Relaxed structures from a DFT study of an adlayer of Cp on Ni-terminated δ-Ni2Si(100) (axes b < a < c)

They can include metastable forms and reference structures, such as a clean host or a free molecule. Learned potentials proposed many of the starting structures, and made any amorphous part.

A slab (C5H5Ni72Si36), relaxed in rev-vdW-DF2 with the first 48 atoms held:
118
Lattice="13.1821 0 0 -5.6624 11.904 0 0 0 25" pbc="T T F"
Ni -0.02 1.707 6
Ni 10.021 3.691 6
Ni 6.881 5.675 6
Ni 3.74 7.659 6
Ni 0.599 9.643 6
Ni -2.542 11.627 6
Ni 4.464 1.849 6.646
Ni 1.323 3.833 6.646
Ni -1.818 5.817 6.646
Ni 8.223 7.801 6.646
Ni 5.083 9.785 6.646
Ni 1.942 11.769 6.646
Si 8.826 1.8 6.872
Si 5.686 3.784 6.872
Si 2.545 5.768 6.872
Si -0.596 7.752 6.872
Si -3.737 9.736 6.872
Si 6.305 11.72 6.872
Si 2.235 1.8 7.232
Si -0.905 3.784 7.232
Si 9.136 5.768 7.232
Si 5.995 7.752 7.232
Si 2.854 9.736 7.232
Si -0.286 11.72 7.232
Ni 11.055 1.849 7.459
Ni 7.914 3.833 7.459
Ni 4.773 5.817 7.459
Ni 1.632 7.801 7.459
Ni -1.508 9.785 7.459
Ni -4.649 11.769 7.459
Ni 6.571 1.707 8.104
Ni 3.43 3.691 8.104
Ni 0.289 5.675 8.104
Ni -2.851 7.659 8.104
Ni 7.19 9.643 8.104
Ni 4.049 11.627 8.104
Ni 3.47 0.277 8.508
Ni 0.33 2.261 8.508
Ni 10.371 4.245 8.508
Ni 7.23 6.229 8.508
Ni 4.09 8.213 8.508
Ni 0.949 10.197 8.508
Ni 12.169 0.135 9.154
Ni 9.028 2.119 9.154
Ni 5.887 4.103 9.154
Ni 2.747 6.087 9.154
Ni -0.394 8.071 9.154
Ni -3.535 10.055 9.154
Si 5.279 10.096 9.244
Si 7.795 0.193 9.353
Si 4.665 2.171 9.36
Si 1.527 4.156 9.356
Si -1.613 6.137 9.36
Si 8.438 8.114 9.353
Si 1.202 0.145 9.782
Si 11.226 2.139 9.782
Si 8.089 4.114 9.787
Si 4.951 6.095 9.791
Si 1.807 8.081 9.791
Si -1.33 10.064 9.787
Ni 5.558 0.106 9.932
Ni 2.417 2.092 9.93
Ni -0.719 4.073 9.93
Ni 9.32 6.056 9.932
Ni 6.186 8.04 9.878
Ni 3.032 10.032 9.878
Ni 6.894 2.219 10.537
Ni 3.76 4.21 10.543
Ni 0.616 6.195 10.543
Ni -2.527 8.17 10.537
Ni 9.995 0.254 10.567
Ni 7.547 10.128 10.567
Ni 0.003 1.743 11.047
Ni 10.046 3.742 11.042
Ni 6.916 5.728 11.046
Ni 0.631 9.698 11.046
Ni -2.507 11.671 11.042
Ni 3.775 7.716 11.058
Ni 5.075 9.773 11.444
Ni 4.448 1.822 11.591
Ni 1.312 3.816 11.586
Ni -1.836 5.791 11.591
Ni 8.176 7.799 11.6
Ni 1.961 11.726 11.6
Si 6.279 11.678 11.954
Ni 11.027 1.839 12.227
Ni 7.894 3.795 12.21
Ni 4.757 5.79 12.22
Ni 1.615 7.775 12.22
Si 5.968 7.763 12.19
Si 2.876 9.716 12.19
Ni -1.534 9.75 12.21
Ni -4.646 11.74 12.229
Si 8.769 1.697 12.272
Si 2.224 1.79 12.259
Si 5.633 3.702 12.31
Si -0.91 3.769 12.259
Si 2.495 5.689 12.316
Si 9.114 5.757 12.258
Si -0.647 7.669 12.31
Si -3.804 9.641 12.27
Si -0.286 11.695 12.258
Ni 6.547 1.657 12.899
Ni 3.403 3.649 12.912
Ni 0.263 5.633 12.912
Ni -2.887 7.617 12.899
Ni 7.08 9.716 13.003
Ni 4.162 11.558 13.004
C 6.794 11.094 14.641
C 5.538 11.889 14.641
H 11.209 1.053 14.863
H -5.426 11.558 14.864
C 6.44 9.748 14.993
C 4.473 10.993 14.993
C 5.027 9.692 15.15
H 7.128 8.977 15.347
H 3.483 11.286 15.347
H 4.459 8.794 15.395

A slab (C5H5Ni72Si36), relaxed in rev-vdW-DF2 with the first 48 atoms held:
118
Lattice="13.1821 0 0 -5.6624 11.904 0 0 0 25" pbc="T T F"
Ni -0.02 1.707 6
Ni 10.021 3.691 6
Ni 6.881 5.675 6
Ni 3.74 7.659 6
Ni 0.599 9.643 6
Ni -2.542 11.627 6
Ni 4.464 1.849 6.646
Ni 1.323 3.833 6.646
Ni -1.818 5.817 6.646
Ni 8.223 7.801 6.646
Ni 5.083 9.785 6.646
Ni 1.942 11.769 6.646
Si 8.826 1.8 6.872
Si 5.686 3.784 6.872
Si 2.545 5.768 6.872
Si -0.596 7.752 6.872
Si -3.737 9.736 6.872
Si 6.305 11.72 6.872
Si 2.235 1.8 7.232
Si -0.905 3.784 7.232
Si 9.136 5.768 7.232
Si 5.995 7.752 7.232
Si 2.854 9.736 7.232
Si -0.286 11.72 7.232
Ni 11.055 1.849 7.459
Ni 7.914 3.833 7.459
Ni 4.773 5.817 7.459
Ni 1.632 7.801 7.459
Ni -1.508 9.785 7.459
Ni -4.649 11.769 7.459
Ni 6.571 1.707 8.104
Ni 3.43 3.691 8.104
Ni 0.289 5.675 8.104
Ni -2.851 7.659 8.104
Ni 7.19 9.643 8.104
Ni 4.049 11.627 8.104
Ni 3.47 0.277 8.508
Ni 0.33 2.261 8.508
Ni 10.371 4.245 8.508
Ni 7.23 6.229 8.508
Ni 4.09 8.213 8.508
Ni 0.949 10.197 8.508
Ni 12.169 0.135 9.154
Ni 9.028 2.119 9.154
Ni 5.887 4.103 9.154
Ni 2.747 6.087 9.154
Ni -0.394 8.071 9.154
Ni -3.535 10.055 9.154
Si 5.278 10.095 9.246
Si 7.793 0.192 9.351
Si 4.665 2.172 9.36
Si 1.527 4.156 9.358
Si -1.613 6.137 9.36
Si 8.437 8.112 9.351
Si 1.201 0.145 9.775
Si 11.227 2.139 9.775
Si 8.091 4.11 9.787
Si 4.95 6.094 9.791
Si 1.807 8.08 9.791
Si -1.334 10.064 9.787
Ni 5.554 0.104 9.929
Ni 2.417 2.092 9.931
Ni -0.719 4.074 9.931
Ni 9.32 6.052 9.929
Ni 6.186 8.041 9.885
Ni 3.034 10.032 9.884
Ni 6.891 2.218 10.535
Ni 3.76 4.21 10.544
Ni 0.616 6.196 10.544
Ni -2.528 8.168 10.535
Ni 9.987 0.259 10.581
Ni 7.555 10.122 10.581
Ni 0.009 1.754 11.041
Ni 10.052 3.743 11.04
Ni 6.914 5.711 11.046
Ni 0.617 9.688 11.046
Ni -2.508 11.677 11.039
Ni 3.774 7.713 11.062
Ni 5.077 9.777 11.441
Ni 4.448 1.824 11.59
Ni 1.315 3.821 11.589
Ni -1.834 5.792 11.59
Ni 8.175 7.782 11.595
Ni 1.945 11.718 11.594
Si 6.295 11.703 11.897
Ni 11.024 1.838 12.224
Ni 7.903 3.785 12.213
Ni 4.753 5.785 12.226
Si 5.967 7.74 12.186
Ni 1.611 7.769 12.226
Si 2.855 9.705 12.186
Ni -1.548 9.755 12.213
Ni -4.646 11.737 12.223
Si 8.767 1.681 12.251
Si 2.224 1.792 12.262
Si 5.638 3.701 12.31
Si -0.907 3.77 12.262
Si 2.495 5.689 12.323
Si 9.115 5.752 12.258
Si -0.651 7.673 12.31
Si -3.819 9.632 12.252
Si -0.292 11.694 12.258
Ni 6.549 1.652 12.896
Ni 3.406 3.648 12.915
Ni 0.261 5.635 12.915
Ni -2.892 7.615 12.896
Ni 7.013 9.689 12.99
Ni 4.165 11.486 12.99
C 5.841 9.595 14.735
C 4.583 10.379 14.735
C 6.915 10.521 14.95
C 4.94 11.751 14.951
C 6.361 11.831 15.034
H 5.853 8.555 15.062
H 3.643 9.932 15.056
H 12.593 0.842 15.193
H 9.925 0.643 15.263
H 7.929 10.264 15.261

A slab (C5H5Ni72Si36), relaxed in rev-vdW-DF2 with the first 48 atoms held:
118
Lattice="13.1821 0 0 -5.6624 11.904 0 0 0 25" pbc="T T F"
Ni -0.02 1.707 6
Ni 10.021 3.691 6
Ni 6.881 5.675 6
Ni 3.74 7.659 6
Ni 0.599 9.643 6
Ni -2.542 11.627 6
Ni 4.464 1.849 6.646
Ni 1.323 3.833 6.646
Ni -1.818 5.817 6.646
Ni 8.223 7.801 6.646
Ni 5.083 9.785 6.646
Ni 1.942 11.769 6.646
Si 8.826 1.8 6.872
Si 5.686 3.784 6.872
Si 2.545 5.768 6.872
Si -0.596 7.752 6.872
Si -3.737 9.736 6.872
Si 6.305 11.72 6.872
Si 2.235 1.8 7.232
Si -0.905 3.784 7.232
Si 9.136 5.768 7.232
Si 5.995 7.752 7.232
Si 2.854 9.736 7.232
Si -0.286 11.72 7.232
Ni 11.055 1.849 7.459
Ni 7.914 3.833 7.459
Ni 4.773 5.817 7.459
Ni 1.632 7.801 7.459
Ni -1.508 9.785 7.459
Ni -4.649 11.769 7.459
Ni 6.571 1.707 8.104
Ni 3.43 3.691 8.104
Ni 0.289 5.675 8.104
Ni -2.851 7.659 8.104
Ni 7.19 9.643 8.104
Ni 4.049 11.627 8.104
Ni 3.47 0.277 8.508
Ni 0.33 2.261 8.508
Ni 10.371 4.245 8.508
Ni 7.23 6.229 8.508
Ni 4.09 8.213 8.508
Ni 0.949 10.197 8.508
Ni 12.169 0.135 9.154
Ni 9.028 2.119 9.154
Ni 5.887 4.103 9.154
Ni 2.747 6.087 9.154
Ni -0.394 8.071 9.154
Ni -3.535 10.055 9.154
Si 5.274 10.09 9.265
Si 7.787 0.184 9.353
Si 4.669 2.174 9.375
Si 1.527 4.156 9.363
Si -1.612 6.141 9.376
Si 8.435 8.106 9.353
Si 1.209 0.179 9.712
Si 11.251 2.159 9.724
Si 8.106 4.104 9.803
Si 4.955 6.099 9.791
Si 1.808 8.084 9.792
Si -1.347 10.076 9.804
Ni 5.546 0.1 9.945
Ni 2.424 2.093 9.944
Ni -0.721 4.079 9.945
Ni 9.32 6.043 9.944
Ni 6.186 8.053 9.911
Ni 3.042 10.032 9.914
Ni 6.885 2.218 10.532
Ni 3.759 4.204 10.539
Ni 0.612 6.19 10.541
Ni -2.52 8.159 10.53
Ni 9.988 0.339 10.553
Ni 7.639 10.169 10.591
Ni -0.009 1.722 11.016
Ni 6.924 5.734 11.033
Ni 0.635 9.71 11.034
Ni 10.09 3.58 11.12
Ni 3.76 7.687 11.059
Ni -2.696 11.635 11.135
Ni 5.062 9.74 11.483
Ni 4.43 1.773 11.6
Ni 1.302 3.801 11.588
Ni -1.869 5.756 11.604
Ni 8.175 7.814 11.601
Ni 1.977 11.734 11.602
Si 6.272 11.68 11.67
Ni 7.883 3.796 12.202
Ni 4.761 5.761 12.214
Si 5.969 7.722 12.239
Ni 1.589 7.766 12.212
Si -3.807 9.698 12.225
Ni -1.524 9.741 12.205
Si 2.846 9.699 12.241
Si 8.825 1.717 12.267
Si 2.198 1.769 12.266
Si -0.914 3.737 12.274
Si 5.618 3.664 12.303
Si 2.496 5.686 12.311
Si 9.093 5.756 12.273
Si -0.674 7.639 12.307
Si -0.28 11.676 12.272
Ni 11.135 1.724 12.561
Ni -4.827 11.816 12.602
Ni 6.569 1.644 12.889
Ni 3.391 3.631 12.901
Ni 0.256 5.615 12.906
Ni -2.911 7.635 12.886
Ni 4.169 11.525 12.922
Ni 7.035 9.696 12.962
C -0.128 0.462 14.457
C 11.627 0.791 14.475
H 0.623 1.199 14.745
C 7.52 10.944 14.688
C 5.235 11.467 14.684
C 6.195 10.378 14.777
H 11.265 1.755 14.853
H -4.762 10.479 15.089
H 5.959 9.423 15.247
H 4.261 11.43 15.193

A slab (C5H5Ni72Si36), relaxed in rev-vdW-DF2 with the first 48 atoms held:
118
Lattice="13.1821 0 0 -5.6624 11.904 0 0 0 25" pbc="T T F"
Ni -0.02 1.707 6
Ni 10.021 3.691 6
Ni 6.881 5.675 6
Ni 3.74 7.659 6
Ni 0.599 9.643 6
Ni -2.542 11.627 6
Ni 4.464 1.849 6.646
Ni 1.323 3.833 6.646
Ni -1.818 5.817 6.646
Ni 8.223 7.801 6.646
Ni 5.083 9.785 6.646
Ni 1.942 11.769 6.646
Si 8.826 1.8 6.872
Si 5.686 3.784 6.872
Si 2.545 5.768 6.872
Si -0.596 7.752 6.872
Si -3.737 9.736 6.872
Si 6.305 11.72 6.872
Si 2.235 1.8 7.232
Si -0.905 3.784 7.232
Si 9.136 5.768 7.232
Si 5.995 7.752 7.232
Si 2.854 9.736 7.232
Si -0.286 11.72 7.232
Ni 11.055 1.849 7.459
Ni 7.914 3.833 7.459
Ni 4.773 5.817 7.459
Ni 1.632 7.801 7.459
Ni -1.508 9.785 7.459
Ni -4.649 11.769 7.459
Ni 6.571 1.707 8.104
Ni 3.43 3.691 8.104
Ni 0.289 5.675 8.104
Ni -2.851 7.659 8.104
Ni 7.19 9.643 8.104
Ni 4.049 11.627 8.104
Ni 3.47 0.277 8.508
Ni 0.33 2.261 8.508
Ni 10.371 4.245 8.508
Ni 7.23 6.229 8.508
Ni 4.09 8.213 8.508
Ni 0.949 10.197 8.508
Ni 12.169 0.135 9.154
Ni 9.028 2.119 9.154
Ni 5.887 4.103 9.154
Ni 2.747 6.087 9.154
Ni -0.394 8.071 9.154
Ni -3.535 10.055 9.154
Si 5.274 10.09 9.265
Si 7.787 0.185 9.353
Si 4.669 2.174 9.375
Si 1.527 4.156 9.364
Si -1.612 6.141 9.376
Si 8.435 8.106 9.353
Si 1.21 0.179 9.712
Si 11.251 2.159 9.724
Si 8.107 4.104 9.803
Si 4.955 6.099 9.791
Si 1.808 8.084 9.792
Si -1.347 10.076 9.804
Ni 5.546 0.1 9.945
Ni 2.424 2.093 9.945
Ni -0.721 4.079 9.946
Ni 9.32 6.043 9.945
Ni 6.186 8.053 9.911
Ni 3.042 10.033 9.914
Ni 6.885 2.218 10.532
Ni 3.759 4.204 10.539
Ni 0.612 6.19 10.541
Ni -2.52 8.159 10.531
Ni 9.989 0.34 10.553
Ni 7.639 10.17 10.591
Ni -0.009 1.722 11.016
Ni 6.924 5.734 11.034
Ni 0.635 9.71 11.034
Ni 10.09 3.578 11.12
Ni 3.76 7.687 11.059
Ni -2.695 11.635 11.135
Ni 5.061 9.74 11.482
Ni 4.431 1.773 11.6
Ni 1.302 3.801 11.589
Ni -1.869 5.756 11.604
Ni 8.175 7.814 11.601
Ni 1.977 11.735 11.602
Si 6.271 11.68 11.67
Ni 7.884 3.796 12.202
Ni 4.761 5.761 12.214
Si 5.968 7.722 12.239
Ni 1.589 7.766 12.212
Si -3.807 9.698 12.225
Ni -1.525 9.742 12.205
Si 2.845 9.699 12.241
Si 8.826 1.717 12.269
Si 2.198 1.769 12.267
Si -0.914 3.737 12.275
Si 5.618 3.665 12.302
Si 2.495 5.686 12.312
Si 9.093 5.757 12.274
Si -0.674 7.639 12.307
Si -0.28 11.677 12.272
Ni 11.137 1.724 12.564
Ni -4.826 11.815 12.601
Ni 6.569 1.644 12.889
Ni 3.391 3.631 12.901
Ni 0.256 5.615 12.906
Ni -2.911 7.635 12.887
Ni 4.167 11.525 12.92
Ni 7.033 9.697 12.961
C -0.12 0.458 14.461
C 11.638 0.797 14.477
C 7.516 10.937 14.689
C 5.236 11.478 14.681
H 0.636 1.188 14.754
C 6.187 10.382 14.773
H 11.282 1.762 14.858
H -4.771 10.463 15.09
H 5.942 9.427 15.24
H 4.26 11.447 15.187

A slab (C5H5Ni72Si36), relaxed in rev-vdW-DF2 with the first 48 atoms held:
118
Lattice="13.1821 0 0 -5.6624 11.904 0 0 0 25" pbc="T T F"
Ni -0.02 1.707 6
Ni 10.021 3.691 6
Ni 6.881 5.675 6
Ni 3.74 7.659 6
Ni 0.599 9.643 6
Ni -2.542 11.627 6
Ni 4.464 1.849 6.646
Ni 1.323 3.833 6.646
Ni -1.818 5.817 6.646
Ni 8.223 7.801 6.646
Ni 5.083 9.785 6.646
Ni 1.942 11.769 6.646
Si 8.826 1.8 6.872
Si 5.686 3.784 6.872
Si 2.545 5.768 6.872
Si -0.596 7.752 6.872
Si -3.737 9.736 6.872
Si 6.305 11.72 6.872
Si 2.235 1.8 7.232
Si -0.905 3.784 7.232
Si 9.136 5.768 7.232
Si 5.995 7.752 7.232
Si 2.854 9.736 7.232
Si -0.286 11.72 7.232
Ni 11.055 1.849 7.459
Ni 7.914 3.833 7.459
Ni 4.773 5.817 7.459
Ni 1.632 7.801 7.459
Ni -1.508 9.785 7.459
Ni -4.649 11.769 7.459
Ni 6.571 1.707 8.104
Ni 3.43 3.691 8.104
Ni 0.289 5.675 8.104
Ni -2.851 7.659 8.104
Ni 7.19 9.643 8.104
Ni 4.049 11.627 8.104
Ni 3.47 0.277 8.508
Ni 0.33 2.261 8.508
Ni 10.371 4.245 8.508
Ni 7.23 6.229 8.508
Ni 4.09 8.213 8.508
Ni 0.949 10.197 8.508
Ni 12.169 0.135 9.154
Ni 9.028 2.119 9.154
Ni 5.887 4.103 9.154
Ni 2.747 6.087 9.154
Ni -0.394 8.071 9.154
Ni -3.535 10.055 9.154
Si 5.274 10.09 9.265
Si 7.787 0.184 9.353
Si 4.669 2.174 9.375
Si 1.527 4.156 9.363
Si -1.612 6.141 9.376
Si 8.435 8.106 9.353
Si 1.21 0.179 9.71
Si 11.25 2.159 9.725
Si 8.106 4.104 9.802
Si 4.955 6.099 9.791
Si 1.808 8.084 9.792
Si -1.347 10.076 9.805
Ni 5.546 0.1 9.945
Ni 2.425 2.094 9.944
Ni -0.721 4.08 9.945
Ni 9.321 6.043 9.944
Ni 6.187 8.053 9.911
Ni 3.043 10.032 9.915
Ni 6.885 2.218 10.532
Ni 3.76 4.204 10.539
Ni 0.612 6.191 10.541
Ni -2.52 8.159 10.53
Ni 9.988 0.339 10.553
Ni 7.64 10.17 10.591
Ni -0.008 1.722 11.014
Ni 6.924 5.735 11.033
Ni 0.635 9.711 11.034
Ni 10.089 3.583 11.118
Ni 3.76 7.688 11.059
Ni -2.699 11.635 11.136
Ni 5.064 9.74 11.483
Ni 4.43 1.772 11.6
Ni 1.302 3.803 11.588
Ni -1.868 5.758 11.604
Ni 8.176 7.814 11.6
Ni 1.979 11.734 11.604
Si 6.272 11.681 11.667
Ni 7.883 3.797 12.201
Ni 4.762 5.761 12.215
Si 5.97 7.722 12.24
Ni 1.59 7.767 12.212
Si -3.807 9.701 12.224
Ni -1.525 9.742 12.205
Si 2.848 9.7 12.242
Si 8.826 1.718 12.266
Si 2.197 1.77 12.267
Si -0.914 3.739 12.274
Si 5.618 3.664 12.302
Si 2.496 5.688 12.31
Si 9.094 5.757 12.273
Si -0.673 7.64 12.307
Si -0.279 11.676 12.273
Ni 11.135 1.727 12.557
Ni -4.83 11.82 12.607
Ni 6.57 1.644 12.889
Ni 3.39 3.631 12.901
Ni 0.256 5.616 12.906
Ni -2.911 7.636 12.886
Ni 4.174 11.525 12.923
Ni 7.037 9.696 12.962
C -0.144 0.5 14.45
C 11.603 0.795 14.473
H 0.59 1.257 14.727
C 7.539 10.985 14.676
C 5.241 11.454 14.686
C 6.227 10.388 14.773
H 11.22 1.749 14.857
H -4.732 10.54 15.077
H 4.272 11.392 15.201
H 6.018 9.433 15.257

A slab (C10H10Ni72Si36), relaxed in rev-vdW-DF2 with the first 48 atoms held:
128
Lattice="13.1821 0 0 -5.6624 11.904 0 0 0 25" pbc="T T F"
Ni -0.02 1.707 6
Ni 10.021 3.691 6
Ni 6.881 5.675 6
Ni 3.74 7.659 6
Ni 0.599 9.643 6
Ni -2.542 11.627 6
Ni 4.464 1.849 6.646
Ni 1.323 3.833 6.646
Ni -1.818 5.817 6.646
Ni 8.223 7.801 6.646
Ni 5.083 9.785 6.646
Ni 1.942 11.769 6.646
Si 8.826 1.8 6.872
Si 5.686 3.784 6.872
Si 2.545 5.768 6.872
Si -0.596 7.752 6.872
Si -3.737 9.736 6.872
Si 6.305 11.72 6.872
Si 2.235 1.8 7.232
Si -0.905 3.784 7.232
Si 9.136 5.768 7.232
Si 5.995 7.752 7.232
Si 2.854 9.736 7.232
Si -0.286 11.72 7.232
Ni 11.055 1.849 7.459
Ni 7.914 3.833 7.459
Ni 4.773 5.817 7.459
Ni 1.632 7.801 7.459
Ni -1.508 9.785 7.459
Ni -4.649 11.769 7.459
Ni 6.571 1.707 8.104
Ni 3.43 3.691 8.104
Ni 0.289 5.675 8.104
Ni -2.851 7.659 8.104
Ni 7.19 9.643 8.104
Ni 4.049 11.627 8.104
Ni 3.47 0.277 8.508
Ni 0.33 2.261 8.508
Ni 10.371 4.245 8.508
Ni 7.23 6.229 8.508
Ni 4.09 8.213 8.508
Ni 0.949 10.197 8.508
Ni 12.169 0.135 9.154
Ni 9.028 2.119 9.154
Ni 5.887 4.103 9.154
Ni 2.747 6.087 9.154
Ni -0.394 8.071 9.154
Ni -3.535 10.055 9.154
Si 1.52 4.145 9.246
Si 5.28 10.097 9.247
Si 7.796 0.192 9.36
Si 4.676 2.163 9.36
Si -1.626 6.144 9.36
Si 8.436 8.115 9.36
Si 1.203 0.142 9.783
Si 11.224 2.14 9.783
Si 8.09 4.113 9.786
Si 4.962 6.094 9.784
Si 1.801 8.091 9.784
Si -1.331 10.065 9.786
Ni 5.559 0.105 9.94
Ni 2.426 2.089 9.884
Ni -0.726 4.08 9.884
Ni 9.319 6.057 9.94
Ni 6.185 8.041 9.886
Ni 3.034 10.031 9.886
Ni 6.893 2.218 10.537
Ni -2.529 8.17 10.537
Ni 9.999 0.26 10.572
Ni 3.791 4.181 10.574
Ni 0.577 6.211 10.574
Ni 7.552 10.133 10.572
Ni 10.047 3.753 11.047
Ni 6.926 5.727 11.046
Ni 0.627 9.706 11.046
Ni -2.497 11.677 11.046
Ni 0.009 1.754 11.066
Ni 3.769 7.706 11.068
Ni 1.32 3.829 11.445
Ni 5.08 9.781 11.447
Ni 4.421 1.85 11.608
Ni -1.799 5.779 11.608
Ni 8.181 7.803 11.608
Ni 1.962 11.732 11.608
Si 2.521 5.731 11.975
Si 6.282 11.684 11.963
Si 2.213 1.823 12.196
Ni 11.033 1.851 12.233
Si -0.874 3.773 12.196
Ni 7.889 3.798 12.216
Ni 4.784 5.799 12.231
Ni 1.611 7.803 12.231
Si 5.974 7.777 12.2
Ni -1.53 9.748 12.216
Si 2.886 9.727 12.2
Ni -4.639 11.751 12.233
Si 8.773 1.703 12.286
Si 5.618 3.693 12.291
Si 9.128 5.756 12.264
Si -0.648 7.651 12.291
Si -3.801 9.646 12.286
Si -0.294 11.707 12.264
Ni 6.543 1.664 12.896
Ni -2.879 7.616 12.896
Ni 3.324 3.77 13.015
Ni 0.406 5.613 13.015
Ni 7.086 9.725 13.013
Ni 4.168 11.569 13.013
C 2.989 5.082 14.684
C 1.733 5.875 14.684
C 6.778 11.079 14.66
C 5.521 11.871 14.661
H 11.187 1.035 14.886
H 3.95 5.542 14.923
H 1.733 6.939 14.924
H -5.442 11.542 14.885
C 2.634 3.73 15.009
C 0.665 4.971 15.009
C 6.425 9.731 15.01
C 4.456 10.973 15.01
C 1.221 3.67 15.156
C 5.013 9.674 15.171
H 3.322 2.953 15.348
H -0.332 5.256 15.348
H 0.652 2.767 15.378
H 4.447 8.775 15.414
H 7.116 8.96 15.357
H 3.463 11.264 15.357

A slab (C10H10Ni72Si36), relaxed in rev-vdW-DF2 with the first 48 atoms held:
128
Lattice="13.1821 0 0 -5.6624 11.904 0 0 0 25" pbc="T T F"
Ni -0.02 1.707 6
Ni 10.021 3.691 6
Ni 6.881 5.675 6
Ni 3.74 7.659 6
Ni 0.599 9.643 6
Ni -2.542 11.627 6
Ni 4.464 1.849 6.646
Ni 1.323 3.833 6.646
Ni -1.818 5.817 6.646
Ni 8.223 7.801 6.646
Ni 5.083 9.785 6.646
Ni 1.942 11.769 6.646
Si 8.826 1.8 6.872
Si 5.686 3.784 6.872
Si 2.545 5.768 6.872
Si -0.596 7.752 6.872
Si -3.737 9.736 6.872
Si 6.305 11.72 6.872
Si 2.235 1.8 7.232
Si -0.905 3.784 7.232
Si 9.136 5.768 7.232
Si 5.995 7.752 7.232
Si 2.854 9.736 7.232
Si -0.286 11.72 7.232
Ni 11.055 1.849 7.459
Ni 7.914 3.833 7.459
Ni 4.773 5.817 7.459
Ni 1.632 7.801 7.459
Ni -1.508 9.785 7.459
Ni -4.649 11.769 7.459
Ni 6.571 1.707 8.104
Ni 3.43 3.691 8.104
Ni 0.289 5.675 8.104
Ni -2.851 7.659 8.104
Ni 7.19 9.643 8.104
Ni 4.049 11.627 8.104
Ni 3.47 0.277 8.508
Ni 0.33 2.261 8.508
Ni 10.371 4.245 8.508
Ni 7.23 6.229 8.508
Ni 4.09 8.213 8.508
Ni 0.949 10.197 8.508
Ni 12.169 0.135 9.154
Ni 9.028 2.119 9.154
Ni 5.887 4.103 9.154
Ni 2.747 6.087 9.154
Ni -0.394 8.071 9.154
Ni -3.535 10.055 9.154
Si 7.804 0.18 9.34
Si 4.658 2.16 9.253
Si 5.28 10.094 9.253
Si 1.512 4.161 9.357
Si -1.615 6.139 9.367
Si 8.438 8.113 9.358
Si 1.199 0.145 9.776
Si 11.226 2.138 9.773
Si 8.102 4.112 9.773
Si 4.946 6.105 9.775
Si 1.807 8.078 9.79
Si -1.333 10.062 9.79
Ni 5.562 0.105 9.887
Ni 2.415 2.099 9.893
Ni -0.725 4.074 9.939
Ni 9.32 6.056 9.939
Ni 6.189 8.043 9.893
Ni 3.035 10.028 9.886
Ni 0.615 6.194 10.542
Ni -2.523 8.177 10.542
Ni 9.989 0.252 10.578
Ni 6.929 2.185 10.578
Ni 3.712 4.233 10.589
Ni 7.558 10.13 10.589
Ni 0 1.755 11.044
Ni 10.054 3.743 11.039
Ni 6.915 5.714 11.044
Ni 3.773 7.72 11.061
Ni 0.624 9.683 11.05
Ni -2.501 11.684 11.061
Ni 5.076 9.781 11.45
Ni 4.463 1.841 11.45
Ni 1.337 3.799 11.604
Ni -1.831 5.797 11.597
Ni 8.186 7.798 11.604
Ni 1.923 11.74 11.601
Si 5.68 3.769 11.904
Si 6.294 11.708 11.906
Si 8.752 1.681 12.192
Si 2.239 1.785 12.197
Ni 11.014 1.841 12.231
Ni 7.924 3.793 12.231
Ni 4.746 5.81 12.236
Si 5.98 7.749 12.196
Ni 1.622 7.761 12.236
Si 2.843 9.718 12.186
Ni -1.54 9.759 12.236
Ni -4.644 11.742 12.236
Si -0.298 11.702 12.186
Si -0.9 3.769 12.271
Si 2.49 5.66 12.268
Si 9.12 5.766 12.271
Si -0.644 7.676 12.319
Si -3.811 9.639 12.269
Ni 0.27 5.63 12.909
Ni -2.884 7.622 12.909
Ni 6.412 1.742 12.985
Ni 3.557 3.555 13.001
Ni 7.011 9.699 13.002
Ni 4.149 11.498 12.986
C 5.24 1.648 14.732
C 3.993 2.449 14.739
C 5.824 9.614 14.738
C 4.564 10.395 14.731
C 6.326 2.559 14.95
C 4.369 3.816 14.959
C 5.79 3.876 15.041
C 6.895 10.541 14.961
C 4.919 11.767 14.952
C 6.338 11.85 15.045
H 5.238 0.607 15.054
H 3.049 2.013 15.067
H 5.835 8.574 15.065
H 3.624 9.944 15.05
H 12.567 0.863 15.201
H 6.375 4.783 15.195
H 9.901 0.659 15.259
H 7.338 2.289 15.256
H 3.702 4.621 15.269
H 7.909 10.285 15.272
